Relaxed structures: amorphous SiO2/HfO2 with an oxide layer of 75% Pa and 25% Sc

Each slab has the added oxide between SiO2 below and HfO2 above. Learned potentials melted, quenched and relaxed it. DFT then relaxed only its middle, for up to 12 steps.

A slab (Hf24O114Pa6Sc2Si24), relaxed in r2SCAN:
170
Lattice="10.5 0 0 0 10.5 0 0 0 30" pbc="T T F"
O 9.397 2.346 5.477
O 0.727 4.237 5.511
O 8.346 4.826 5.484
O 1.41 1.772 5.947
Si 9.644 3.925 5.879
O 10.32 10.194 5.968
O 6.551 6.678 6.091
O 3.377 3.662 6.155
Si 10.37 1.303 6.263
Si 1.814 3.294 6.357
O 2.364 9.515 6.472
Si 7.235 5.285 6.601
O 6.019 4.172 6.746
O 4.699 8.564 6.696
Si 0.819 9.331 6.923
O 4.219 6.012 7.016
Si 4.443 4.417 7.138
Si 5.361 7.169 7.083
O 0.429 7.787 7.251
O 9.6 4.135 7.466
Si 3.451 9.07 7.6
O 9.992 1.498 7.845
O 1.483 3.366 7.955
O 7.773 5.666 8.11
O 2.749 7.837 8.438
O 0.869 9.965 8.423
Si 0.24 4.218 8.585
Si 1.226 7.245 8.6
O 5.928 7.349 8.611
O 4.053 10.207 8.603
O 4.112 3.984 8.663
O 0.948 5.666 8.696
Si 10.428 0.563 9.098
Si 7.291 6.679 9.275
O 8.293 7.857 9.787
O 0.461 7.873 9.851
O 5.596 1.363 9.953
O 0.738 1.623 9.953
O 9.831 4.144 9.956
Si 4.421 0.248 10.077
O 9.48 10.133 10.055
Si 3.863 4.169 10.271
Si 9.624 8.531 10.441
O 7.345 5.587 10.48
O 3.691 5.752 10.583
O 2.494 3.381 10.726
O 7.64 3.005 10.758
Si 8.453 4.415 10.816
O 3.104 0.842 10.866
O 5.025 9.545 10.95
Si 1.89 1.915 11.014
Si 6.192 2.362 11.099
O 5.081 3.546 11.165
Si 3.447 6.47 12.039
O 2.07 7.371 12.029
O 9.931 8.242 12.028
O 8.939 4.871 12.306
O 4.762 7.413 12.348
O 1.033 1.729 12.404
O 6.407 1.481 12.457
Si 5.108 8.998 12.464
O 8.911 0.598 12.827
Si 0.781 7.856 12.902
O 3.191 5.218 13.02
O 6.624 9.409 13.079
Si 7.32 0.446 13.33
Si 10.146 1.556 13.333
O 3.979 9.735 13.364
O 1.19 9.126 13.802
O 9.496 2.889 13.968
O 0.396 6.702 14.04
Pa 9.119 5.166 14.369
O 3.898 1.829 14.475
O 7.691 6.639 14.454
Pa 2.574 0.149 14.627
O 0.477 0.997 14.635
O 7.289 0.595 14.932
O 6.358 3.259 14.94
Hf 2.736 5.29 14.921
O 3.644 7.057 14.887
O 0.984 4.183 15.154
Si 4.866 2.751 15.421
O 9.25 8.893 15.577
O 4.013 4.088 15.787
Pa 7.222 8.399 15.781
O 5.342 9.28 15.89
O 2.257 9.088 16.173
Pa 0.324 2.549 16.32
O 8.925 3.803 16.293
O 9.443 6.308 16.303
Pa 0.423 7.862 16.326
Hf 7.398 2.231 16.357
O 2.056 1.187 16.545
Hf 3.978 7.948 16.568
O 9.182 1.22 16.665
O 5.385 1.827 16.694
O 1.989 6.34 16.659
O 5.795 6.901 16.724
O 7.699 9.134 17.867
O 7.088 3.864 17.987
O 0.533 4.121 18.081
Sc 9.085 5.154 18.075
O 0.281 9.422 18.096
O 3.8 9.565 18.208
O 7.303 1.312 18.372
O 3.72 4.41 18.445
O 0.252 6.792 18.435
O 3.74 6.964 18.424
Sc 5.364 0.448 18.544
O 0.336 1.511 18.492
Pa 5.63 5.465 18.45
Hf 9.088 0.213 18.57
Hf 2.098 0.308 18.631
O 3.682 1.574 18.605
O 7.535 6.451 18.568
Hf 2.003 5.579 18.724
O 9.027 4.005 19.79
Hf 7.302 2.804 19.872
Hf 7.438 8.065 19.864
O 5.718 9.322 19.861
Hf 0.291 2.953 19.952
Hf 3.766 2.986 19.974
Hf 0.257 8.148 19.962
Hf 3.919 8.326 19.951
O 5.63 4.084 20.114
O 2.06 9.335 20.052
O 9.054 9.367 20.079
O 1.969 4.108 20.2
O 9.028 1.517 20.318
O 5.562 1.58 20.336
O 5.564 6.831 20.308
O 1.995 1.549 20.39
O 2.026 6.804 20.369
O 9.12 6.905 20.481
O 0.305 2.728 22.031
O 3.81 2.724 22.028
O 7.311 2.726 22.029
O 0.303 7.979 22.043
O 3.81 7.976 22.041
O 7.311 7.978 22.042
O 0.311 0.199 22.229
O 3.812 0.197 22.226
O 7.313 0.198 22.229
O 0.313 5.452 22.236
O 3.813 5.45 22.232
O 7.314 5.451 22.234
Hf 2.062 1.313 22.512
Hf 5.564 1.312 22.512
Hf 9.061 1.316 22.514
Hf 2.062 6.565 22.526
Hf 5.564 6.564 22.525
Hf 9.062 6.568 22.529
Hf 0.312 3.976 23.618
Hf 3.813 3.975 23.615
Hf 7.313 3.975 23.617
Hf 0.311 9.232 23.624
Hf 3.812 9.231 23.621
Hf 7.312 9.23 23.623
O 2.061 2.682 23.983
O 5.562 2.681 23.984
O 9.06 2.683 23.989
O 2.066 5.123 24.049
O 5.562 5.122 24.047
O 9.064 5.124 24.05
O 2.059 7.936 23.996
O 5.561 7.935 23.997
O 9.059 7.936 24.004
O 2.063 10.378 24.043
O 5.561 10.378 24.044
O 9.062 10.379 24.046

A slab (Hf24O114Pa6Sc2Si24), relaxed in r2SCAN:
170
Lattice="10.5 0 0 0 10.5 0 0 0 30" pbc="T T F"
O 9.19 0.723 5.392
O 6.332 1.3 5.372
O 3.861 0.31 5.535
O 1.359 10.039 5.618
O 3.289 8.157 5.798
O 3.444 5.372 5.951
Si 7.74 1.018 6.146
Si 4.929 1.329 6.225
Si 2.856 9.693 6.181
Si 10.483 0.13 6.263
O 4.402 2.863 6.305
Si 3.821 6.833 6.578
O 5.456 6.79 6.595
Si 3.469 4.04 6.901
O 7.414 4.981 6.864
O 7.447 10.14 6.928
O 1.947 3.514 6.95
O 8.003 7.577 6.961
O 0.426 1.409 7.133
O 7.867 2.301 7.132
O 9.841 3.925 7.099
O 9.927 9.384 7.137
Si 6.879 6.454 7.289
Si 0.567 2.962 7.525
Si 8.284 3.799 7.56
Si 8.409 9.022 7.566
O 5.157 0.792 7.759
O 3.045 9.826 7.811
O 3.082 6.84 8.056
O 3.98 4.497 8.406
O 5.314 8.679 8.579
Si 4.472 10.071 8.584
O 6.716 6.516 8.909
O 0.556 2.949 9.143
O 8.104 3.951 9.152
Si 3.36 5.75 9.213
O 8.279 9.181 9.158
Si 5.66 7.487 9.707
O 2.087 5.082 9.939
O 4.076 0.093 10.053
O 4.41 6.523 10.169
Si 1.599 3.546 10.294
O 2.822 2.472 10.375
Si 8.326 3.863 10.705
Si 8.848 9.329 10.652
O 10.167 10.366 10.664
O 9.15 5.218 10.973
Si 3.729 1.314 11.058
O 9.09 2.466 11.064
O 6.186 8.144 11.09
O 9.068 7.913 11.396
O 5.182 1.879 11.485
O 6.924 3.891 11.493
O 7.974 10.478 11.506
Si 9.348 0.972 11.574
O 1.022 3.766 11.793
Si 9.286 6.427 12.043
O 2.926 0.74 12.359
Si 5.924 2.981 12.397
O 4.022 8.886 12.426
O 0.334 6.329 12.531
Si 5.56 8.316 12.62
Si 0.975 4.884 13
O 9.657 0.943 13.148
O 4.877 3.86 13.176
O 8.311 6.008 13.263
Si 3.1 9.911 13.267
O 5.383 6.923 13.369
O 6.948 2.262 13.47
O 6.488 9.391 13.467
O 2.35 5.241 13.697
O 1.677 9.337 13.84
O 10.346 4.242 14.036
Sc 4.27 5.458 14.025
Pa 7.836 0.45 14.216
O 4.037 10.225 14.608
Pa 8.407 4.427 14.755
O 8.957 9.151 14.935
O 8.765 2.038 15.45
O 6.544 4.564 15.572
Pa 0.519 8.864 15.602
Si 4.263 9.19 15.806
O 8.559 6.402 15.892
O 5.484 8.127 15.945
O 3.979 5.148 16.05
O 2.845 8.36 16.026
O 0.533 0.286 16.081
O 1.58 3.324 16.32
O 7.012 10.43 16.343
O 5.18 2.038 16.587
Hf 10.483 2.262 16.629
O 0.896 6.466 16.599
Pa 7.535 8.236 16.651
O 9.401 4.147 16.808
Hf 5.337 3.905 17.008
Hf 2.283 4.976 17.074
O 9.502 8.3 17.272
O 4.269 9.93 17.283
Hf 9.689 6.003 17.585
Pa 5.91 0.78 18.082
Hf 2.924 8.455 18.098
O 3.674 3.908 18.304
O 7.701 6.639 18.356
O 1.112 8.98 18.386
O 0.06 1.793 18.516
O 6.596 3.266 18.462
O 3.15 6.555 18.517
O 0.767 4.607 18.674
O 6.936 9.28 18.714
O 4.181 1.419 19.409
O 10.406 6.758 19.493
O 7.504 1.151 19.595
O 3.916 8.734 19.764
O 5.439 5.368 20.076
Hf 7.48 3.056 20.246
Hf 3.89 3.352 20.169
Hf 0.368 8.697 20.233
O 8.535 4.878 20.341
Hf 7.26 6.44 20.296
Hf 0.392 1.336 20.382
Hf 3.963 6.757 20.449
O 9.584 10.268 20.485
Pa 0.592 5.133 20.597
Hf 7.501 9.788 20.607
O 1.698 10.28 20.625
O 2.698 5.041 20.692
Sc 3.813 10.468 20.839
O 2.037 2.615 20.952
O 9.368 2.593 21.045
O 8.739 7.941 20.971
O 5.666 2.879 21.086
O 1.928 7.534 21.06
O 5.808 7.679 21.074
O 5.725 10.366 21.05
O 0.381 1.169 22.653
O 3.877 1.17 22.655
O 7.379 1.169 22.654
O 0.381 6.42 22.657
O 3.878 6.419 22.658
O 7.376 6.421 22.658
O 0.378 3.691 22.846
O 7.379 3.692 22.849
O 0.378 8.941 22.849
O 3.881 8.944 22.847
O 3.879 3.692 22.851
O 7.377 8.941 22.852
Hf 2.128 2.574 23.139
Hf 5.628 2.575 23.139
Hf 9.128 2.574 23.138
Hf 2.129 7.824 23.142
Hf 5.627 7.823 23.144
Hf 9.128 7.823 23.143
Hf 0.379 5.157 24.236
Hf 3.878 5.158 24.239
Hf 7.379 5.158 24.237
Hf 0.379 10.408 24.235
Hf 3.88 10.408 24.236
Hf 7.379 10.407 24.237
O 2.127 1.198 24.611
O 5.629 1.192 24.606
O 9.128 1.194 24.607
O 2.128 6.448 24.614
O 5.625 6.443 24.614
O 9.129 6.444 24.611
O 2.126 4.006 24.665
O 5.63 4.002 24.668
O 9.129 4.004 24.666
O 2.13 9.258 24.664
O 5.628 9.252 24.673
O 9.129 9.254 24.669

A slab (Hf24O114Pa6Sc2Si24), relaxed in r2SCAN:
170
Lattice="10.5 0 0 0 10.5 0 0 0 30" pbc="T T F"
O 3.067 4.83 5.439
O 4.667 7.1 5.507
O 5.625 4.54 5.559
O 2.52 8.545 5.634
O 5.421 1.825 5.819
O 1.335 2.779 5.848
O 0.708 10.421 5.891
Si 4.436 5.567 5.953
O 0.04 7.7 5.969
O 4.965 9.688 5.952
O 9.241 5.176 6.079
Si 4.02 8.399 6.243
O 3.071 0.876 6.34
O 7.597 3.036 6.318
Si 5.995 3.208 6.424
Si 1.106 8.886 6.351
Si 1.522 1.25 6.454
Si 2.011 4.146 6.481
Si 4.64 0.647 6.585
Si 10.241 6.297 6.747
O 1.077 5.396 6.935
Si 8.636 4.002 7.049
O 4.352 5.691 7.574
O 9.753 3.099 7.79
O 2.792 3.655 7.834
O 5.402 3.393 7.948
O 3.855 8.33 7.873
O 1.115 1.322 7.999
O 1.316 8.785 7.978
O 5.012 0.699 8.169
O 7.817 4.798 8.205
O 9.558 6.74 8.166
Si 4.153 4.334 8.433
Si 10.461 2.067 8.807
Si 2.661 8.774 8.895
Si 8.626 5.834 9.134
O 9.384 1.036 9.51
O 2.929 10.259 9.46
Si 4.328 0.542 9.596
O 0.649 2.919 10.011
O 4.133 4.743 9.99
O 7.782 6.859 10.012
O 9.598 5.029 10.143
O 4.056 2.011 10.208
O 2.495 7.82 10.17
O 5.258 10.263 10.65
Si 0.323 4.276 10.819
O 1.681 5.177 10.873
O 8.554 9.299 10.909
Si 9.092 0.35 10.978
Si 3.223 4.874 11.315
Si 7.79 7.879 11.268
O 6.206 8.054 11.504
O 0.074 0.371 11.675
O 7.986 1.239 11.801
Si 3.895 2.091 11.821
Si 5.432 9.357 11.99
O 2.729 1.031 12.19
O 3.284 3.528 12.199
O 10.398 3.938 12.333
Pa 2.26 7.812 12.292
O 3.617 6.004 12.403
O 5.352 1.949 12.493
O 0.295 7.303 12.501
O 8.308 7.182 12.629
O 4.026 8.938 12.65
Si 1.258 0.631 12.754
Si 6.774 1.22 12.929
O 6.336 10.157 13.063
O 1.499 9.683 13.444
Si 9.591 7.202 13.63
O 0.731 1.853 13.7
Si 0.298 3.461 13.796
O 7.215 1.875 14.307
O 2.398 7.277 14.421
O 9.86 5.893 14.507
O 1.49 4.251 14.598
O 9.511 8.464 14.645
O 9.673 3.284 14.936
Pa 3.694 5.479 15.049
O 2.527 0.891 15.228
O 4.236 3.613 15.243
Pa 2.507 9.259 15.605
O 4.838 7.116 15.822
O 6.898 4.562 15.854
O 7.223 9.694 15.969
Sc 4.218 1.713 16.128
O 4.448 10.04 16.07
Pa 7.723 2.926 16.175
Hf 0.361 5.362 16.205
O 0.631 10.063 16.317
Pa 0.79 1.823 16.359
O 2.325 5.668 16.672
Pa 9.021 9.071 16.668
Hf 5.737 8.641 16.808
O 9.224 1.28 16.88
O 5.987 1.888 17.039
O 9.948 6.958 17.05
O 2.653 2.339 17.215
O 0.035 3.723 17.276
O 2.576 8.278 17.374
O 7.442 7.691 17.496
O 0.813 1.267 18.551
O 7.807 2.82 18.709
O 7.677 0.275 18.769
O 4.303 0.425 18.769
O 7.92 5.434 18.807
Hf 2.701 6.818 18.833
O 5.284 8.47 18.804
O 4.409 5.742 18.856
O 9.528 8.898 18.857
O 4.398 2.916 19.021
O 0.819 6.006 19.021
Hf 9.398 1.533 19.124
Hf 6.048 1.65 19.128
Sc 6.299 6.697 19.127
Hf 9.339 6.864 19.064
Hf 2.718 1.683 19.234
O 2.881 8.204 20.147
O 7.73 7.677 20.197
O 9.774 3.191 20.268
O 2.33 3.225 20.377
Hf 7.873 4.176 20.39
Hf 4.379 4.354 20.402
Hf 4.2 9.602 20.352
Hf 7.941 9.612 20.386
Hf 0.836 4.547 20.488
O 6.209 3.018 20.667
O 6.108 0.129 20.785
O 2.799 0.472 20.847
O 9.399 0.459 20.807
O 2.664 5.625 20.832
O 6.112 5.552 20.841
O 9.561 5.699 20.869
O 0.866 4.432 22.525
O 4.363 4.43 22.527
O 7.863 4.431 22.525
O 0.865 9.682 22.524
O 4.364 9.681 22.525
O 7.865 9.681 22.522
O 0.866 1.709 22.718
O 4.366 1.708 22.719
O 7.865 1.708 22.718
O 0.866 6.959 22.719
O 4.365 6.957 22.722
O 7.866 6.958 22.718
Hf 2.615 0.595 23.009
Hf 6.115 0.595 23.008
Hf 9.616 0.596 23.007
Hf 2.614 5.844 23.011
Hf 6.115 5.844 23.01
Hf 9.616 5.845 23.009
Hf 0.866 3.18 24.108
Hf 4.366 3.18 24.109
Hf 7.865 3.18 24.108
Hf 0.866 8.432 24.108
Hf 4.366 8.431 24.109
Hf 7.866 8.431 24.106
O 2.616 2.033 24.533
O 6.115 2.035 24.533
O 9.615 2.033 24.532
O 2.612 4.475 24.485
O 6.115 4.476 24.484
O 9.615 4.474 24.482
O 2.615 7.284 24.534
O 6.117 7.286 24.532
O 9.616 7.284 24.533
O 2.613 9.726 24.482
O 6.116 9.726 24.481
O 9.614 9.725 24.479

A slab (Hf24O114Pa6Sc2Si24), relaxed in r2SCAN:
170
Lattice="10.5 0 0 0 10.5 0 0 0 30" pbc="T T F"
O 4.816 9.271 5.418
O 5.303 1.534 5.545
O 2.946 6.941 5.641
O 7.318 10.379 5.63
O 1.127 8.597 5.732
O 5.71 4.229 5.846
Si 5.718 0.02 5.992
O 1.994 0.681 6.062
O 5.503 6.865 6.126
Si 4.252 7.87 6.134
O 0.053 6.23 6.209
O 7.854 5.862 6.344
Si 1.434 7.113 6.327
O 9.991 10.393 6.335
Si 5.011 2.874 6.427
O 3.381 3.003 6.392
O 0.699 2.908 6.502
Si 8.499 0.38 6.642
O 8.59 2.023 6.619
Si 6.28 5.552 6.633
Si 1.025 9.971 6.561
Si 2.096 2.129 6.818
Si 9.253 5.872 7.177
Si 9.8 2.844 7.349
O 5.594 0.103 7.615
O 3.852 8.416 7.601
O 9.397 4.352 7.715
O 1.685 7.072 7.947
O 5.571 2.79 7.971
O 1.512 9.627 8.091
O 8.112 10.235 8.085
O 6.005 5.307 8.234
O 2.183 1.842 8.422
O 9.069 6.907 8.44
Si 2.499 8.381 8.483
O 10.091 1.973 8.685
Si 6.66 10.375 8.797
Si 5.738 3.947 9.11
O 6.228 8.969 9.442
Si 1.014 1.95 9.513
O 4.256 3.949 9.872
O 6.778 0.963 9.97
Si 9.231 7.288 10.018
O 2.87 8.243 10.034
O 10.102 8.665 10.222
O 6.834 3.755 10.273
O 0.902 0.632 10.447
O 1.578 3.231 10.369
O 9.961 6.046 10.736
Si 3.181 3.185 10.824
O 7.803 7.469 10.793
Si 6.474 8.386 10.926
O 3.416 1.58 11.006
Si 10.382 10.002 11.099
O 9.001 0.282 11.336
O 5.17 7.53 11.337
Si 7.423 0.585 11.421
Si 3.569 7.876 11.474
Si 7.18 3.553 11.857
O 6.717 9.694 11.903
O 8.549 4.308 12.159
Si 9.783 5.351 12.193
O 7.267 1.957 12.257
O 2.791 6.753 12.283
O 3.543 9.309 12.263
O 3.3 3.761 12.364
O 0.742 9.797 12.447
O 0.572 4.553 12.642
Pa 2.552 0.523 12.674
O 6.056 4.088 12.888
O 9.512 6.571 13.245
O 4.553 1.223 13.396
Sc 2.177 5.263 13.391
Pa 4.641 3.065 14.107
O 2.469 2.309 14.505
O 7.84 8.162 14.533
Si 9.28 7.418 14.583
O 2.186 10.23 14.708
O 3.754 4.744 14.894
O 0.084 8.367 14.884
O 1.243 5.444 15.284
Si 1.508 8.92 15.413
O 2.649 7.777 15.539
O 9.008 6.406 15.879
O 0.189 1.417 15.995
O 7.511 1.114 16.202
O 4.433 1.909 16.317
Pa 2.204 1.641 16.43
O 5.118 6.54 16.393
Pa 6.762 7.797 16.386
Hf 10.35 5.143 16.707
Pa 3.023 6.018 16.689
O 5.361 9.475 16.911
O 1.305 9.633 16.899
O 8.885 3.6 17.049
O 1.39 3.647 17.112
Hf 5.951 0.891 17.242
Hf 9.197 1.576 17.17
O 8.204 8.931 17.151
O 1.102 6.644 17.507
O 3.325 7.455 18.538
O 9.554 0.105 18.711
O 2.661 2.02 18.679
O 6.763 2.224 18.692
O 6.585 7.687 18.707
O 2.974 4.921 18.818
Pa 1.392 8.622 18.782
O 10.132 2.481 18.891
O 10.07 5.046 18.881
O 6.831 5.096 18.85
O 9.929 7.851 19.033
Sc 4.842 8.854 19.041
O 3.13 9.978 18.974
O 6.506 10.253 19.009
Hf 8.241 3.816 19.149
Hf 8.22 8.949 19.212
Hf 1.391 3.655 19.259
Hf 2.835 0.897 20.396
Hf 3.245 6.188 20.399
Hf 6.514 6.301 20.399
Hf 6.717 1.105 20.484
Hf 10.026 1.177 20.464
Hf 10.012 6.368 20.485
O 1.455 7.408 20.496
O 4.822 7.57 20.599
O 8.329 2.358 20.707
O 8.209 7.502 20.707
O 1.181 10.204 20.737
O 4.789 0.328 20.847
O 1.303 2.264 20.793
O 1.304 4.963 20.902
O 8.394 4.992 20.912
O 8.277 10.279 20.911
O 4.84 5.019 20.961
O 3.053 0.93 22.567
O 6.549 0.926 22.569
O 10.054 0.925 22.574
O 3.055 6.18 22.575
O 6.551 6.176 22.578
O 10.05 6.176 22.578
O 10.054 3.649 22.769
O 3.048 3.653 22.77
O 6.549 3.652 22.769
O 3.049 8.904 22.773
O 6.552 8.899 22.768
O 10.05 8.9 22.765
Hf 1.301 4.764 23.062
Hf 4.8 4.766 23.063
Hf 8.303 4.766 23.06
Hf 1.3 10.016 23.054
Hf 4.802 10.014 23.056
Hf 8.3 10.015 23.055
Hf 3.05 2.177 24.155
Hf 6.549 2.179 24.153
Hf 10.051 2.179 24.156
Hf 3.05 7.43 24.159
Hf 6.552 7.428 24.16
Hf 10.051 7.432 24.157
O 1.308 0.884 24.528
O 4.802 0.884 24.527
O 8.294 0.887 24.525
O 1.307 6.136 24.532
O 4.801 6.133 24.537
O 8.303 6.136 24.533
O 1.299 3.324 24.588
O 4.796 3.324 24.583
O 8.302 3.326 24.58
O 1.296 8.577 24.582
O 4.802 8.574 24.581
O 8.302 8.577 24.581

A slab (Hf24O114Pa6Sc2Si24), relaxed in r2SCAN:
170
Lattice="10.5 0 0 0 10.5 0 0 0 29" pbc="T T F"
O 3.835 1.949 5.088
O 5.42 7.312 5.086
O 7.179 9.641 5.248
O 4.566 9.791 5.17
O 4.214 4.76 5.335
O 2.009 0.063 5.521
O 2.869 7.014 5.625
O 0.617 8.298 5.578
O 9.753 10.49 5.579
Si 3.579 0.453 5.731
O 0.619 5.64 5.714
Si 5.799 8.831 5.653
Si 4.319 6.324 5.83
O 7.817 1.751 5.937
Si 3.627 3.347 5.934
Si 8.202 0.136 6.06
O 2.006 3.444 6.111
Si 0.658 9.84 6.076
O 9.778 3.491 6.222
Si 1.352 7.005 6.174
Si 0.667 4.243 6.544
Si 8.435 2.931 6.922
O 5.976 8.555 7.246
O 3.978 0.544 7.309
O 4.425 3.103 7.329
O 7.401 4.099 7.445
O 4.625 6.351 7.433
O 0.725 9.852 7.685
O 8.092 10.269 7.654
O 1.272 7.04 7.807
O 0.771 4.534 8.142
Si 4.677 1.736 8.168
O 8.822 2.155 8.288
Si 5.634 7.336 8.259
O 6.238 1.427 8.492
Si 7.788 0.97 8.703
O 6.863 6.361 8.708
Si 7.109 4.771 8.941
Si 1.23 5.906 8.952
Si 1.252 9.789 9.164
O 2.429 8.811 9.43
O 4.829 7.836 9.545
O 3.868 1.692 9.558
O 2.679 6.161 9.684
O 5.849 4.208 9.825
O 8.408 4.517 9.858
O 0.099 6.274 10.006
Si 3.347 7.597 10.114
O 0.579 0.226 10.18
O 7.906 0.6 10.266
O 5.45 0.114 11.091
Si 4.304 1.258 11.083
Si 8.668 4.121 11.427
O 9.654 2.846 11.518
Si 5.621 4.029 11.466
Si 7.001 0.215 11.6
Si 10.357 6.544 11.593
O 4.963 2.565 11.747
O 3.366 7.943 11.655
O 9.691 8.001 11.699
O 2.928 0.808 11.77
Pa 0.988 1.738 11.908
O 7.169 3.946 12.093
O 9.409 5.371 12.138
O 7.504 9.276 12.096
O 4.624 5.03 12.191
O 2.055 3.38 12.334
O 1.28 6.568 12.33
O 7.138 1.225 12.847
Si 2.417 7.574 12.912
Si 8.764 8.644 12.882
O 1.794 8.891 13.578
O 8.222 7.442 13.818
O 9.628 9.689 13.771
O 0.686 1.374 13.872
O 3.288 6.677 13.93
Pa 3.29 4.343 13.989
O 5.344 3.641 14.489
O 1.216 4.834 14.542
Pa 7.018 2.436 14.63
O 8.955 3.123 14.591
O 5.51 8.472 15.068
Pa 0.783 9.81 15.222
O 2.615 2.746 15.318
Hf 0.377 3.086 15.27
Si 8.731 7.202 15.341
O 10.368 7.549 15.342
O 2.549 0.187 15.595
O 7.864 0.77 15.74
O 5.338 1.083 15.726
Sc 4.19 7.199 15.696
O 8.428 5.721 15.879
O 3.288 5.284 16.083
Sc 1.127 6.178 16.208
Hf 6.36 9.784 16.157
O 2.47 8.045 16.289
O 8.056 8.373 16.279
O 0.02 1.392 16.373
O 0.064 4.3 16.841
Pa 3.589 1.481 16.979
O 4.819 3.314 17.506
Hf 8.931 1.088 17.555
O 4.877 9.638 17.575
O 7.917 3.011 17.675
O 10.023 9.781 17.738
Hf 8.799 4.966 17.773
O 4.618 6.739 17.79
O 10.001 6.742 17.845
O 2.295 3.038 18.022
Hf 3.424 4.827 18.146
O 2.049 6.425 18.14
O 7.415 10.098 18.055
O 2.28 10.176 18.135
O 7.455 6.538 18.227
Hf 3.237 8.366 18.303
Hf 8.651 8.287 18.38
O 4.841 1.281 19.075
O 10.087 1.492 19.182
Pa 6.155 3.036 19.326
O 10.072 4.695 19.441
Hf 5.92 6.642 19.5
Hf 5.923 10.065 19.508
Hf 0.778 10.155 19.483
Hf 0.922 3.04 19.557
O 4.821 4.868 19.602
Hf 0.631 6.513 19.581
O 4.74 8.365 19.779
O 7.323 4.704 19.936
O 2.025 8.306 19.948
O 10.038 8.327 19.851
O 7.231 1.286 20.01
O 2.11 4.771 20
O 7.272 8.366 19.975
O 1.93 1.319 20.108
O 0.874 10.058 21.648
O 6.125 10.053 21.645
O 0.877 3.05 21.654
O 6.123 3.066 21.653
O 0.881 6.553 21.655
O 6.126 6.555 21.653
O 8.651 3.059 21.847
O 3.404 6.557 21.848
O 8.656 6.553 21.842
O 3.402 10.058 21.841
O 3.402 3.059 21.852
O 8.648 10.055 21.852
Hf 2.286 1.307 22.134
Hf 7.539 1.307 22.134
Hf 2.289 4.808 22.14
Hf 7.535 4.808 22.137
Hf 2.289 8.308 22.132
Hf 7.538 8.302 22.134
Hf 4.872 3.059 23.238
Hf 10.123 3.054 23.236
Hf 4.874 6.558 23.238
Hf 10.122 6.553 23.235
Hf 4.872 10.057 23.229
Hf 10.125 10.054 23.233
O 0.916 1.302 23.608
O 6.165 1.309 23.601
O 0.915 4.803 23.61
O 6.166 4.81 23.612
O 0.916 8.309 23.602
O 6.166 8.308 23.605
O 3.725 1.306 23.66
O 8.976 1.308 23.661
O 3.725 4.811 23.669
O 8.975 4.808 23.664
O 3.725 8.311 23.659
O 8.976 8.3 23.661
